Relaxed crystal structures

BiGaO3 (Pcca), relaxed in r2SCAN+rVV10:
{"group": "Pcca", "cell": {"a": 5.412, "b": 5.146, "c": 9.856}, "sites": [["Bi", "4d", 0.25, 0, 0.1139], ["Ga", "4e", 0.25, 0.5, 0.3594], ["O", "4c", 0, 0.3611, 0.25], ["O", "8f", 0.0949, 0.2307, 0.949]]}

TlBO3 (R-3c), relaxed in r2SCAN+rVV10:
{"group": "R-3c", "cell": {"a": 4.968, "c": 16.038}, "sites": [["Tl", "6b", 0, 0, 0], ["B", "6a", 0, 0, 0.25], ["O", "18e", 0.2768, 0, 0.25]]}

Cs2S2O6 (P63mc), relaxed in r2SCAN+rVV10:
{"group": "P6_3mc", "cell": {"a": 6.287, "c": 11.242}, "sites": [["Cs", "2a", 0, 0, 0], ["Cs", "2b", "1/3", "2/3", 0.2471], ["S", "2b", "1/3", "2/3", 0.7272], ["S", "2b", "1/3", "2/3", 0.9178], ["O", "6c", 0.2032, 0.7968, 0.6969], ["O", "6c", 0.4629, 0.5371, 0.9515]]}

InAsO3 (R3m), relaxed in r2SCAN+rVV10:
{"group": "R3m", "cell": {"a": 5.804, "c": 7.906}, "sites": [["In", "3a", 0, 0, 0], ["As", "3a", 0, 0, 0.3585], ["O", "9b", 0.1885, 0.8115, 0.8903]]}

InAsO3 (Pnma), relaxed in r2SCAN+rVV10:
{"group": "Pnma", "cell": {"a": 6.108, "b": 7.883, "c": 5.15}, "sites": [["In", "4b", 0, 0, 0.5], ["As", "4c", 0.0097, 0.25, 0.9783], ["O", "4c", 0.0632, 0.25, 0.3221], ["O", "8d", 0.1796, 0.0755, 0.8658]]}

CaSeO3 (P21/c), relaxed in r2SCAN+rVV10:
{"group": "P2_1/c", "cell": {"a": 6.327, "b": 6.769, "c": 8.146, "beta": 127.26}, "sites": [["Ca", "4e", 0.148, 0.1302, 0.3735], ["Se", "4e", 0.3586, 0.6648, 0.5995], ["O", "4e", 0.084, 0.6842, 0.9795], ["O", "4e", 0.2148, 0.0273, 0.9323], ["O", "4e", 0.3971, 0.586, 0.8144]]}
